Relaxed point defects in Ag2HgGeTe2S2 (C2)

Each is one defect in a periodic cell, named by the atoms that it adds and removes. Nearby atoms may have rearranged, and its site needn't be the most stable one. Unless it was free, the lattice is the bulk crystal's, which may come from another functional.

Au in place of one Hg atom (Ag12AuGe6Hg5S12Te12, charge +1), relaxed in r2SCAN+rVV10:
48
Lattice="4.1327 -8.8929 5.4029 4.1327 8.8929 5.4029 -5.0205 0 10.7058" pbc="T T T"
S 0.496 -1.506 1.892
Ag 1.659 -2.831 3.613
Ag 1.696 3.258 3.595
Te -0.207 1.253 4.468
Te 1.878 -1.717 6.2
Te 1.892 4.159 6.242
Ag -0.033 0.196 7.04
S 4.57 -4.521 7.2
S -1.939 -1.473 7.255
S 4.641 1.42 7.337
Ge 2.907 -3.296 8.005
Ge 2.89 8.597 8.036
Ge 2.884 2.595 8.085
S 1.117 -4.416 8.791
S 1.075 1.499 8.846
Ag -0.895 -2.885 8.994
Ag 5.777 0.126 9.147
Ag -0.906 3.11 9.12
Te -2.842 1.21 9.922
Te 3.895 4.155 9.938
Te 3.911 -1.834 9.974
Hg 1.652 -6.277 10.66
Hg 1.636 -0.376 10.661
Hg 1.67 5.654 10.674
Te -0.605 -1.79 11.564
Te 6.083 1.303 11.6
Te -0.57 4.255 11.615
Ag -2.551 0.045 12.44
Ag 4.042 -2.921 12.593
S 2.133 1.43 12.648
Ag 4.045 3.044 12.56
S 2.112 -4.505 12.722
Ge 0.378 2.602 13.398
Ge 0.411 8.543 13.406
Ge 0.365 -3.316 13.486
S -1.437 1.502 14.129
S -1.43 -4.468 14.21
S 5.224 -1.424 14.19
Ag 3.212 0.153 14.477
Te 1.365 4.106 15.301
Te 1.375 -1.796 15.368
Au -0.981 -6.403 15.765
Hg -0.895 -0.321 16.029
Hg -0.898 5.567 16.034
Te 3.551 1.254 16.999
Ag 1.545 3.05 17.914
Ag 1.466 -2.969 18.036
S 2.745 -1.474 19.553

Au in place of one Hg atom (Ag12AuGe6Hg5S12Te12, charge -1), relaxed in r2SCAN+rVV10:
48
Lattice="4.1327 -8.8929 5.4029 4.1327 8.8929 5.4029 -5.0205 0 10.7058" pbc="T T T"
S 0.53 -1.494 1.902
Ag 1.672 3.205 3.603
Ag 1.699 -2.801 3.67
Te -0.23 1.2 4.483
Hg 4.116 -0.405 5.39
Hg 4.115 5.575 5.407
Te 1.857 4.154 6.237
Te 1.861 -1.774 6.261
Ag -0.047 0.184 7.061
S 4.55 -4.536 7.215
S -1.961 -1.517 7.251
S 4.636 1.447 7.293
Ge 2.868 8.525 8.049
Ge 2.921 -3.336 8.088
Ge 2.873 2.583 8.073
S 1.116 -4.416 8.895
S 1.098 1.47 8.856
Ag -0.879 3.076 9.048
Ag -0.835 -2.789 9.067
Ag 6.004 0.339 9.093
Te 3.95 -1.671 9.839
Te -2.885 1.247 9.844
Te 3.905 4.14 9.906
Hg 1.65 -6.308 10.751
Hg 1.667 -0.403 10.77
Hg 1.65 5.523 10.759
Te -0.625 -1.715 11.628
Te -0.628 4.169 11.606
Te 5.969 1.245 11.699
Ag 4.061 -2.75 12.388
Ag -2.596 0.231 12.387
Ag 4.049 3.182 12.548
S 2.162 -4.448 12.665
S 2.138 1.488 12.673
Ge 0.359 -3.354 13.432
Ge 0.354 2.597 13.445
Ge 0.398 8.492 13.443
S -1.403 -4.48 14.22
S 5.254 -1.538 14.233
S -1.429 1.479 14.203
Ag 3.317 0.125 14.399
Te 1.368 -1.784 15.272
Te 1.361 4.162 15.29
Au -1.168 -6.527 15.704
Te 3.534 1.163 16.982
Ag 1.447 -2.913 17.878
Ag 1.604 3.056 17.868
S 2.719 -1.533 19.547

Au in place of one Hg atom (Ag12AuGe6Hg5S12Te12, atomic moments summing to 0.7 μB), relaxed in r2SCAN+rVV10:
48
Lattice="4.1327 -8.8929 5.4029 4.1327 8.8929 5.4029 -5.0205 0 10.7058" pbc="T T T"
S 0.502 -1.513 1.894
Ag 1.703 3.257 3.594
Ag 1.674 -2.795 3.662
Te -0.214 1.243 4.455
Te 1.871 -1.717 6.246
Te 1.883 4.156 6.238
Ag -0.057 0.224 7.035
S 4.554 -4.531 7.196
S -1.949 -1.475 7.249
S 4.644 1.435 7.32
Ge 2.896 -3.332 8.03
Ge 2.883 8.579 8.028
Ge 2.889 2.598 8.08
S 1.094 -4.426 8.82
S 1.092 1.492 8.844
Ag -0.886 -2.844 9.016
Ag 5.799 0.149 9.126
Ag -0.89 3.104 9.098
Te 3.908 -1.816 9.94
Te -2.831 1.209 9.909
Te 3.903 4.159 9.922
Hg 1.648 -6.285 10.675
Hg 1.638 -0.383 10.69
Hg 1.665 5.62 10.699
Te -0.615 -1.771 11.586
Te 6.07 1.29 11.608
Te -0.587 4.227 11.61
Ag -2.566 0.083 12.451
Ag 4.067 3.061 12.524
Ag 4.049 -2.886 12.556
S 2.118 -4.498 12.7
S 2.132 1.444 12.652
Ge 0.375 2.597 13.408
Ge 0.404 8.539 13.417
Ge 0.354 -3.339 13.466
S -1.427 -4.467 14.225
S 5.234 -1.448 14.208
S -1.432 1.5 14.158
Ag 3.236 0.149 14.461
Te 1.372 -1.803 15.324
Te 1.372 4.123 15.29
Au -0.986 -6.419 15.775
Hg -0.894 5.568 16.049
Hg -0.893 -0.358 16.051
Te 3.54 1.24 16.999
Ag 1.562 3.07 17.899
Ag 1.462 -2.954 17.993
S 2.74 -1.488 19.554

One interstitial H atom (Ag12Ge6HHg6S12Te12, charge +1), loosely relaxed in r2SCAN+rVV10:
49
Lattice="4.1327 -8.8929 5.4029 4.1327 8.8929 5.4029 -5.0205 0 10.7058" pbc="T T T"
S 0.498 -1.478 1.881
Ag 1.635 -2.796 3.646
Ag 1.836 3.325 3.675
Te -0.213 1.31 4.382
Hg 3.995 -0.326 5.472
Hg 4.069 5.507 5.458
Te 1.74 -1.748 6.227
Te 1.792 4.196 6.31
H 5.013 -3.621 6.602
Ag -0.144 0.329 6.959
S -1.966 -1.469 7.238
S 4.414 -4.642 7.305
S 4.654 1.521 7.261
Ge 2.718 -3.237 8.116
Ge 2.866 2.592 8.082
Ge 2.859 8.512 8.093
Ag -0.811 2.934 8.703
S 1.153 1.375 8.826
S 1.04 -4.455 8.883
Ag 5.864 0.237 9.001
Ag -0.824 -2.717 9.056
Te 3.91 -1.714 9.851
Te -2.778 1.241 9.868
Te 3.899 4.139 9.91
Hg 1.678 -6.322 10.811
Hg 1.64 5.505 10.819
Hg 1.663 -0.386 10.864
Te -0.587 3.912 11.46
Te -0.637 -1.728 11.651
Te 5.87 1.127 11.671
Ag -2.593 0.181 12.447
Ag 4.038 -2.636 12.472
Ag 4.025 3.141 12.504
S 2.148 -4.366 12.642
S 2.174 1.412 12.784
Ge 0.408 8.549 13.439
Ge 0.329 -3.351 13.459
Ge 0.384 2.558 13.487
S -1.462 -4.471 14.201
S -1.435 1.489 14.221
S 5.258 -1.523 14.321
Ag 3.261 0.029 14.548
Te 1.331 4.257 15.22
Te 1.226 -1.769 15.359
Hg -1.111 -6.565 15.811
Te 3.525 1.247 17.029
Ag 2.332 -2.764 17.665
Ag 1.566 3.172 17.754
S 2.755 -1.442 19.64

One interstitial H atom (Ag12Ge6HHg6S12Te12, charge -1), loosely relaxed in r2SCAN+rVV10:
49
Lattice="4.1327 -8.8929 5.4029 4.1327 8.8929 5.4029 -5.0205 0 10.7058" pbc="T T T"
S 0.533 -1.43 1.896
Ag 1.808 2.922 3.398
Ag 1.769 -2.566 3.748
Te -0.363 1.287 4.49
Hg 4.146 -6.196 5.455
Hg 4.025 -0.623 5.509
Hg 4.149 5.55 5.476
Te 1.882 4.093 6.121
Te 1.927 -2.029 6.427
Ag 0.195 0.032 6.905
S -2.004 -1.401 7.217
S 4.604 1.492 7.247
S 4.708 -4.389 7.32
Ge 2.849 2.621 8.057
Ge 2.87 8.557 8.072
S 1.025 1.526 8.765
S 0.961 -4.469 8.851
Ge 3.135 -3.849 8.871
Ag -0.788 -2.608 9.015
Ag 5.869 0.268 8.998
Ag -0.816 3.279 8.954
Te -2.765 1.31 9.808
Te 3.9 4.304 9.785
Te 3.808 -1.544 9.906
H 3.534 -4.752 10.066
Hg 1.313 -6.407 10.592
Hg 1.489 -0.26 10.728
Hg 1.635 5.577 10.805
Te -0.7 -1.698 11.633
Te 6.034 1.235 11.609
Te -0.656 4.193 11.596
Ag 4.117 3.214 12.298
Ag 4.155 -2.801 12.366
Ag -2.619 0.33 12.396
S 2.106 -4.449 12.537
S 2.179 1.557 12.634
Ge 0.384 -3.328 13.394
Ge 0.383 2.63 13.436
Ge 0.339 8.544 13.454
S -1.419 -4.409 14.169
S 5.238 -1.494 14.213
S -1.281 1.383 14.234
Ag 3.35 0.192 14.362
Te 1.393 -1.721 15.202
Te 1.413 4.251 15.229
Te 3.296 1.112 17.042
Ag 1.578 -2.684 17.794
Ag 1.495 3.201 17.815
S 2.713 -1.483 19.653

One interstitial H atom (Ag12Ge6HHg6S12Te12, atomic moments summing to 0.7 μB), loosely relaxed in r2SCAN+rVV10:
49
Lattice="4.1327 -8.8929 5.4029 4.1327 8.8929 5.4029 -5.0205 0 10.7058" pbc="T T T"
S 0.543 -1.435 1.883
Ag 1.799 3.012 3.241
Ag 1.729 -2.59 3.76
Te -0.356 1.31 4.417
Hg 4.107 -6.216 5.445
Hg 4.059 -0.494 5.489
Hg 4.166 5.547 5.508
Te 1.904 4.082 6.104
Te 1.878 -1.839 6.363
Ag 0.073 0.211 6.894
S -1.977 -1.392 7.224
S 4.558 -4.283 7.295
S 4.641 1.498 7.277
Ge 2.867 2.632 8.049
Ge 2.86 8.526 8.051
S 0.954 -4.433 8.842
S 1.087 1.463 8.788
Ag -0.759 3.164 8.819
Ge 3.113 -3.852 8.982
Ag -0.804 -2.6 9.048
Ag 5.913 0.21 8.976
Te -2.783 1.323 9.801
Te 3.891 4.288 9.809
Te 3.821 -1.549 9.937
H 3.597 -4.778 10.1
Hg 1.297 -6.388 10.598
Hg 1.65 5.586 10.835
Hg 1.509 -0.314 10.858
Te -0.619 4.114 11.507
Te 6.013 1.202 11.598
Te -0.727 -1.704 11.666
Ag 4.142 3.176 12.316
Ag 4.165 -2.84 12.393
Ag -2.623 0.356 12.392
S 2.081 -4.44 12.549
S 2.181 1.547 12.656
Ge 0.359 -3.32 13.428
Ge 0.393 2.648 13.441
Ge 0.342 8.541 13.458
S -1.452 -4.406 14.193
S 5.245 -1.517 14.225
S -1.316 1.446 14.225
Ag 3.334 0.13 14.352
Te 1.411 4.265 15.229
Te 1.369 -1.737 15.255
Te 3.322 1.101 17.025
Ag 1.662 -2.844 17.807
Ag 1.54 3.191 17.807
S 2.734 -1.527 19.628

One interstitial Li atom (Ag12Ge6Hg6LiS12Te12, charge +1), loosely relaxed in r2SCAN+rVV10:
49
Lattice="4.1327 -8.8929 5.4029 4.1327 8.8929 5.4029 -5.0205 0 10.7058" pbc="T T T"
S 0.524 -1.497 1.921
Ag 1.773 -2.686 3.714
Ag 1.672 3.187 3.653
Te -0.244 1.24 4.487
Hg 4.132 -6.342 5.422
Hg 4.132 -0.42 5.423
Hg 4.134 5.567 5.421
Te 1.855 4.199 6.232
Te 1.847 -1.715 6.298
Ag -0.116 0.243 7.069
S 4.67 -4.436 7.257
S -1.978 -1.473 7.275
S 4.704 1.495 7.272
Ge 2.934 2.627 7.995
Ge 2.883 -3.353 8.057
Ge 2.884 8.52 8.09
S 1.111 -4.472 8.837
S 1.195 1.454 8.835
Ag -0.764 -2.773 9.021
Ag 5.866 0.199 9.044
Ag -0.811 3.093 9.005
Te -2.756 1.198 9.85
Te 3.939 -1.767 9.866
Te 3.877 4.216 9.9
Li 1.619 2.705 10.748
Hg 1.617 -6.321 10.773
Hg 1.624 -0.663 10.787
Hg 1.609 5.663 10.772
Te -0.702 -1.793 11.637
Te 5.994 1.175 11.648
Te -0.65 4.195 11.609
Ag -2.595 0.198 12.438
Ag 4.031 -2.784 12.464
Ag 4.068 3.082 12.482
S 2.13 -4.458 12.667
S 2.045 1.46 12.67
Ge 0.353 8.522 13.426
Ge 0.352 -3.353 13.462
Ge 0.3 2.625 13.522
S 5.219 -1.485 14.23
S -1.46 1.478 14.237
S -1.424 -4.453 14.253
Ag 3.383 0.253 14.421
Te 1.389 -1.691 15.196
Te 1.383 4.221 15.263
Te 3.475 1.219 17.016
Ag 1.487 -2.678 17.77
Ag 1.586 3.194 17.83
S 2.724 -1.512 19.585

One interstitial Li atom (Ag12Ge6Hg6LiS12Te12, charge -1), loosely relaxed in r2SCAN+rVV10:
49
Lattice="4.1327 -8.8929 5.4029 4.1327 8.8929 5.4029 -5.0205 0 10.7058" pbc="T T T"
S 1.063 -1.445 1.794
Ag 1.564 3.149 3.748
Ag 1.736 -2.741 3.753
Te -0.247 0.986 4.449
Hg 3.942 -0.399 5.346
Te 1.998 4.331 6.223
Te 1.712 -1.713 6.346
S -1.996 -1.529 7.219
Ag -0.206 0.326 7.199
S 4.528 -4.521 7.264
S 4.6 1.526 7.256
Li 2.874 -6.117 8.06
Ge 2.882 -3.229 8.091
Ge 2.883 2.697 8.079
Ge 2.852 7.894 8.078
S 1.22 -4.525 8.884
Ag 5.985 0.308 8.918
S 1.165 1.523 8.891
Ag -0.754 3.169 8.932
Ag -0.759 -2.831 8.961
Te -2.741 1.262 9.742
Te 4.039 -1.702 9.834
Te 3.783 4.344 9.922
Hg 1.358 5.62 10.569
Hg 1.803 -0.39 10.821
Hg 1.771 -6.552 10.998
Te -0.507 -1.735 11.53
Te -0.745 4.105 11.596
Te 5.967 0.98 11.684
Ag -2.25 0.357 12.287
Ag 4.068 -2.762 12.42
Ag 4.198 3.14 12.388
S 2.149 -4.434 12.622
S 2.15 1.563 12.623
Ge 0.374 -3.32 13.434
Ge 0.365 2.654 13.438
Ge 0.37 8.447 13.435
S -1.402 -4.443 14.23
S -1.419 1.553 14.237
S 4.683 -1.468 14.4
Ag 2.979 0.345 14.556
Te 1.241 -1.734 15.347
Te 1.489 4.132 15.256
Hg -1.054 -6.574 15.847
Hg -0.594 5.625 16.353
Te 3.478 1.24 17.112
Ag 1.528 -2.868 17.912
Ag 1.513 3.162 17.904
S 2.745 -1.541 19.648

One interstitial Li atom (Ag12Ge6Hg6LiS12Te12, atomic moments summing to 0.7 μB), loosely relaxed in r2SCAN+rVV10:
49
Lattice="4.1327 -8.8929 5.4029 4.1327 8.8929 5.4029 -5.0205 0 10.7058" pbc="T T T"
S 0.607 -1.33 1.847
Li 0.592 1.296 1.798
Ag 1.659 -2.504 3.729
Ag 1.666 3.142 3.801
Te -0.269 1.099 4.576
Hg 4.025 -0.434 5.4
Te 1.964 4.273 6.269
Te 1.812 -1.802 6.371
S -1.998 -1.438 7.202
Ag -0.053 0.222 7.223
S 4.645 -4.615 7.278
S 4.625 1.437 7.285
Ge 2.917 -3.437 8.09
Ge 2.918 2.643 8.072
Ge 2.691 8.356 8.141
Ag -0.853 -3.017 8.717
S 1.14 -4.558 8.844
S 1.176 1.523 8.91
Ag 5.858 0.24 9.085
Ag -0.82 3.069 9.088
Te 3.997 -1.825 9.844
Te -2.865 1.25 9.9
Te 3.924 4.283 9.857
Hg 1.833 -0.338 10.745
Hg 1.582 5.492 10.728
Hg 1.646 -6.332 10.755
Te -0.42 -1.886 11.335
Te 6 1.241 11.649
Te -0.655 4.147 11.651
Ag -2.105 -0.057 12.323
Ag 3.998 -2.836 12.414
Ag 4.047 3.19 12.384
S 2.143 -4.53 12.714
S 2.154 1.487 12.67
Ge 0.404 -3.289 13.373
Ge 0.349 2.572 13.45
Ge 0.364 8.518 13.441
S -1.52 -4.247 14.043
S -1.453 1.439 14.189
S 4.954 -1.627 14.35
Ag 3.184 0.183 14.504
Te 1.299 -1.764 15.294
Te 1.372 4.137 15.268
Hg -1.151 -6.141 15.643
Hg -0.768 5.685 16.179
Te 3.509 1.239 17.045
Ag 1.521 3.07 17.849
Ag 1.499 -2.885 17.875
S 2.713 -1.503 19.568

One interstitial C atom (Ag12CGe6Hg6S12Te12, charge +2), loosely relaxed in r2SCAN+rVV10:
49
Lattice="4.1327 -8.8929 5.4029 4.1327 8.8929 5.4029 -5.0205 0 10.7058" pbc="T T T"
S 0.499 -1.443 1.877
Ag 1.585 3.185 3.489
Ag 1.728 -2.754 3.587
Te -0.248 1.253 4.462
Hg 4.004 -0.384 5.478
Hg 4.096 5.59 5.471
Te 1.811 4.166 6.167
Te 1.829 -1.896 6.289
Ag 0.041 0.206 6.986
S -1.879 -1.473 7.26
S 4.628 1.452 7.28
C 4.331 -4.419 7.874
Ge 2.856 2.6 8.03
Ge 2.844 8.512 8.081
Ge 2.767 -3.268 8.325
S 1.09 1.478 8.82
S 1.036 -4.502 8.956
Ag -0.939 -2.907 9.04
Ag -0.901 3.028 8.971
Ag 5.855 0.163 9.055
Te 3.968 4.154 9.816
Te -2.779 1.158 9.88
Te 3.859 -1.633 10.008
Hg 1.577 -0.235 10.827
Hg 1.66 -6.284 10.864
Hg 1.824 5.557 10.863
Te -0.443 4.11 11.537
Te -0.631 -1.749 11.58
Te 5.785 1.182 11.743
Ag 4.129 -2.759 12.526
Ag -2.491 0.111 12.49
Ag 3.943 3.307 12.47
S 2.182 -4.391 12.694
S 2.111 1.538 12.761
Ge 0.393 -3.281 13.434
Ge 0.443 8.503 13.402
Ge 0.337 2.658 13.565
S -1.344 -4.394 14.32
S 5.265 -1.521 14.336
S -1.524 1.573 14.254
Ag 3.421 0.201 14.395
Te 1.297 -1.567 15.209
Te 1.338 4.16 15.451
Hg -1.225 -6.832 15.594
Te 3.534 1.208 17.024
S 0.161 -4.544 17.242
Ag 2.007 -2.73 17.581
Ag 1.606 3.017 18.09
S 2.768 -1.499 19.571

One interstitial C atom (Ag12CGe6Hg6S12Te12, charge +4), loosely relaxed in r2SCAN+rVV10:
49
Lattice="4.1327 -8.8929 5.4029 4.1327 8.8929 5.4029 -5.0205 0 10.7058" pbc="T T T"
S 0.612 -1.399 2.031
Ge -1.028 -0.139 2.813
Ag 1.781 -2.837 3.668
Ag 1.674 3.392 3.931
Te -0.155 1.357 4.729
Hg 4.062 -0.358 5.31
Hg 4.101 -6.223 5.47
Te 1.882 -1.814 6.232
Te 1.971 4.413 6.455
Ag -0.13 -0.089 7.108
S 4.764 1.428 7.202
S 4.725 -4.448 7.365
Ge 2.978 2.521 7.993
Ge 2.951 -3.296 8.084
S 1.178 -4.563 8.662
S 1.137 1.443 8.715
Ag 5.788 0.28 9.131
Ag -0.604 3.199 9.107
Ag -0.38 -2.894 9.461
Te 4.09 4.026 9.831
Te 3.842 -1.645 9.932
Te -2.699 1.355 9.893
Hg 1.459 -0.383 10.61
Hg 1.675 -6.092 10.674
Hg 1.668 4.698 10.725
Te -0.777 4.2 11.689
Te -0.754 -1.621 11.75
Te 6.017 1.214 11.75
Ag 3.725 -3.043 12.207
S 1.717 7.599 12.242
Ag 3.962 3 12.42
Ag -2.666 0.405 12.47
S 1.984 1.505 12.564
S 1.986 -4.65 12.794
Ge 0.277 -3.361 13.444
Ge 0.283 2.618 13.502
Ag 3.118 -0.4 13.646
S -1.449 -4.615 14.106
S -1.525 1.585 14.308
S 5.239 -1.355 14.716
Te 1.452 4.346 15.133
Te 1.304 -1.804 15.279
Hg -0.737 5.635 16.204
C 4.987 -0.744 16.27
Te 3.652 0.888 16.621
Ag 1.481 3.241 17.625
Ag 1.491 -2.676 17.927
Ge 4.286 -0.12 19.034
S 2.65 -1.418 19.691

One interstitial C atom (Ag12CGe6Hg6S12Te12), loosely relaxed in r2SCAN+rVV10:
49
Lattice="4.1327 -8.8929 5.4029 4.1327 8.8929 5.4029 -5.0205 0 10.7058" pbc="T T T"
S 0.509 -1.44 1.901
Ag 1.734 -2.813 3.565
Ag 2.021 2.488 4.036
Te -0.44 1.313 4.423
Hg 4.084 5.592 5.489
Hg 4.153 -0.46 5.667
Hg 3.992 -5.976 5.975
Te 1.742 -1.728 6.152
Te 1.827 4.134 6.26
Ag -0.114 0.292 6.973
S -2.04 -1.373 7.281
S 4.642 1.568 7.268
C 4.22 -4.417 7.456
Ge 2.714 -3.26 8.019
Ge 2.802 8.519 8.027
Ge 2.848 2.613 8.119
S 5.578 -4.198 8.313
Ag -0.86 2.841 8.546
S 0.909 -4.385 8.728
S 1.128 1.389 8.832
Ag 5.795 0.09 8.885
Ag -0.89 -2.63 9.078
Te 3.789 -1.685 9.851
Te -2.992 1.484 9.859
Te 3.878 4.24 9.88
Hg 1.438 -6.115 10.648
Hg 1.589 -0.406 10.902
Hg 1.628 5.594 10.891
Te -0.464 3.802 11.355
Te 5.987 1.072 11.502
Te -0.729 -1.719 11.656
Ag -2.688 0.332 12.297
Ag 4.182 3.035 12.325
Ag 4.039 -2.725 12.4
S 2.093 -4.365 12.586
S 2.258 1.436 12.72
Ge 0.284 -3.341 13.447
Ge 0.456 2.539 13.449
Ge 0.332 8.676 13.472
S -1.121 1.112 14.106
S -1.44 -4.504 14.212
S 5.247 -1.59 14.243
Ag 3.285 -0.017 14.455
Te 1.318 4.272 15.204
Te 1.311 -1.824 15.335
Te 3.457 1.225 16.943
Ag 2.366 -2.925 17.623
Ag 1.591 3.195 17.748
S 2.746 -1.465 19.574

One interstitial C atom (Ag12CGe6Hg6S12Te12, charge -2), loosely relaxed in r2SCAN+rVV10:
49
Lattice="4.1327 -8.8929 5.4029 4.1327 8.8929 5.4029 -5.0205 0 10.7058" pbc="T T T"
S 0.533 -1.417 1.959
Ag 1.641 3.29 3.433
Ag 1.825 -2.763 3.599
Te -0.206 1.276 4.478
Hg 4.17 5.546 5.613
Hg 3.51 -6.419 5.732
Te 1.9 4.055 6.197
Te 1.985 -1.893 6.257
Ag 0.209 0.132 6.991
S -1.79 -1.482 7.308
S 4.582 1.373 7.346
C 4.793 -4.063 7.669
Ge 2.877 2.617 8.145
Ge 3.131 -3.273 8.237
Ge 2.839 8.444 8.233
S 1.239 -4.459 8.826
S 1.009 1.592 8.856
Ag -0.783 -2.976 9.048
Ag 5.925 0.111 9.021
S 1.181 7.185 9.01
Ag -0.88 3.321 9.156
Te -2.95 1.464 9.764
Te 4.027 4.176 9.923
Te 3.816 -1.591 10.108
Hg 1.605 -6.255 10.721
Hg 1.508 -0.223 10.707
Hg 1.795 5.411 11.017
Te -0.712 -1.623 11.496
Te -0.687 4.419 11.698
Te 5.619 0.851 11.841
Ag -2.625 0.375 12.247
Ag 4.176 -2.904 12.532
Ag 4.009 3.211 12.545
S 2.113 -4.435 12.596
S 2.06 1.564 12.697
Ge 0.303 -3.275 13.261
Ge 0.268 2.696 13.427
Ge 0.578 8.587 13.433
S -1.456 -4.482 13.835
Ag 3.204 -0.213 14.095
S -1.498 1.536 14.179
Te 1.319 -1.897 15.256
Te 1.326 4.126 15.333
Hg -0.9 -0.398 16.004
S -0.232 -4.381 16.693
Te 3.632 0.947 16.792
Ag 1.698 2.68 17.738
Ag 1.403 -2.741 18.726
S 2.981 -1.323 19.844

One interstitial C atom (Ag12CGe6Hg6S12Te12, charge -1, atomic moments summing to 0.6 μB), loosely relaxed in r2SCAN+rVV10:
49
Lattice="4.1327 -8.8929 5.4029 4.1327 8.8929 5.4029 -5.0205 0 10.7058" pbc="T T T"
S 0.47 -1.472 1.89
Ag 1.747 -2.749 3.601
Ag 2.046 2.529 3.711
Te -0.409 1.36 4.369
Hg 3.997 5.564 5.451
Hg 4.129 -0.491 5.72
Hg 4.013 -5.929 5.966
Te 1.686 -1.696 6.185
Te 1.823 3.992 6.214
Ag -0.119 0.402 6.942
S -2.005 -1.311 7.291
S 4.651 1.546 7.314
C 4.151 -4.374 7.423
Ge 2.667 -3.308 8.014
Ge 2.79 8.526 8.026
Ge 2.862 2.629 8.158
S 5.538 -4.113 8.31
Ag -0.836 2.877 8.564
S 0.817 -4.369 8.741
Ag 5.781 0.018 8.904
S 1.145 1.387 8.854
Ag -0.964 -2.61 9.111
Te 3.778 -1.756 9.871
Te -2.964 1.505 9.905
Te 3.929 4.243 9.907
Hg 1.45 -6.093 10.602
Hg 1.618 -0.421 10.894
Hg 1.693 5.636 10.91
Te -0.381 3.829 11.365
Te 5.996 1.064 11.491
Te -0.735 -1.676 11.667
Ag 4.193 3.002 12.341
Ag 4.158 -2.853 12.394
Ag -2.729 0.311 12.359
S 2.081 -4.361 12.583
S 2.28 1.411 12.744
Ge 0.277 -3.322 13.436
Ge 0.475 2.524 13.451
Ge 0.358 8.717 13.497
S -1.079 1.091 14.142
S -1.461 -4.478 14.173
S 5.246 -1.6 14.244
Ag 3.247 -0.076 14.48
Te 1.283 4.269 15.22
Te 1.286 -1.853 15.368
Te 3.484 1.229 16.939
Ag 2.339 -2.96 17.64
Ag 1.594 3.159 17.738
S 2.794 -1.455 19.558

One interstitial C atom (Ag12CGe6Hg6S12Te12, charge +1, atomic moments summing to 0.7 μB), loosely relaxed in r2SCAN+rVV10:
49
Lattice="4.1327 -8.8929 5.4029 4.1327 8.8929 5.4029 -5.0205 0 10.7058" pbc="T T T"
S 0.526 -1.423 1.86
Ag 1.683 -2.725 3.615
Ag 1.502 3.162 3.612
Te -0.231 1.189 4.549
Hg 4.032 -0.363 5.38
Hg 4.087 5.55 5.493
Te 1.907 -1.904 6.293
Te 1.838 4.148 6.282
Ag 0.086 0.084 7.087
S -1.905 -1.511 7.273
S 4.602 1.387 7.33
C 4.429 -4.409 7.843
Ge 2.868 2.576 8.099
Ge 2.884 8.534 8.094
Ge 2.856 -3.298 8.315
S 1.071 1.488 8.873
S 1.089 -4.47 8.994
Ag -0.879 3.117 9.019
Ag -0.879 -2.874 9.072
Ag 5.86 0.199 9.151
Te -2.787 1.196 9.832
Te 3.997 4.135 9.877
Te 3.876 -1.646 10.042
Hg 1.643 -6.335 10.822
Hg 1.6 -0.264 10.807
Hg 1.806 5.51 10.858
Te -0.639 -1.701 11.585
Te -0.501 4.155 11.578
Te 5.854 1.264 11.786
Ag -2.525 0.208 12.44
Ag 3.947 3.346 12.549
Ag 4.088 -2.779 12.557
S 2.144 -4.432 12.662
S 2.141 1.55 12.726
Ge 0.359 -3.309 13.386
Ge 0.426 8.474 13.417
Ge 0.35 2.64 13.525
S -1.444 -4.429 14.131
S -1.487 1.563 14.242
S 5.311 -1.53 14.324
Ag 3.436 0.151 14.318
Te 1.323 -1.616 15.161
Te 1.327 4.174 15.384
Hg -1.205 -6.691 15.575
Te 3.534 1.12 16.979
S 0.005 -4.331 17.062
Ag 1.873 -2.691 17.648
Ag 1.584 2.92 17.906
S 2.748 -1.501 19.614

One interstitial C atom (Ag12CGe6Hg6S12Te12, charge +3, atomic moments summing to 0.6 μB), loosely relaxed in r2SCAN+rVV10:
49
Lattice="4.1327 -8.8929 5.4029 4.1327 8.8929 5.4029 -5.0205 0 10.7058" pbc="T T T"
S 0.623 -1.399 2.024
Ge -1.112 -0.239 2.824
Ag 1.852 -2.832 3.643
Ag 1.647 3.306 3.884
Te -0.175 1.262 4.709
Hg 4.029 -0.363 5.34
Hg 4.099 -6.295 5.571
Te 1.848 -1.837 6.249
Te 1.963 4.397 6.389
Ag -0.168 -0.125 7.17
S 4.732 1.463 7.197
S 4.718 -4.433 7.357
Ge 2.947 2.56 8
Ge 2.937 -3.315 8.101
S 1.193 -4.571 8.737
S 1.114 1.459 8.714
Ag 5.772 0.306 9.109
Ag -0.627 3.223 9.11
Ag -0.405 -2.838 9.361
Te -2.729 1.356 9.835
Te 4.062 4.088 9.82
Te 3.829 -1.632 9.924
Hg 1.452 -0.367 10.628
Hg 1.721 -6.135 10.774
Hg 1.653 4.733 10.764
Te -0.771 -1.63 11.718
Te -0.794 4.196 11.701
Te 5.982 1.171 11.758
Ag 3.835 -2.931 12.295
S 1.721 7.542 12.276
Ag -2.685 0.448 12.416
Ag 3.996 3.081 12.421
S 2.028 1.529 12.565
S 2.044 -4.553 12.779
Ge 0.27 -3.353 13.433
Ge 0.297 2.611 13.493
Ag 3.167 -0.38 13.632
Ge 0.146 8.708 13.612
S -1.413 -4.653 14.113
S -1.504 1.561 14.285
S 5.28 -1.408 14.697
Te 1.444 4.354 15.121
Te 1.296 -1.766 15.24
C 4.999 -0.766 16.259
Hg -0.721 5.65 16.251
Te 3.691 0.877 16.626
Ag 1.511 3.239 17.616
Ag 1.505 -2.623 17.871
S 2.614 -1.422 19.713
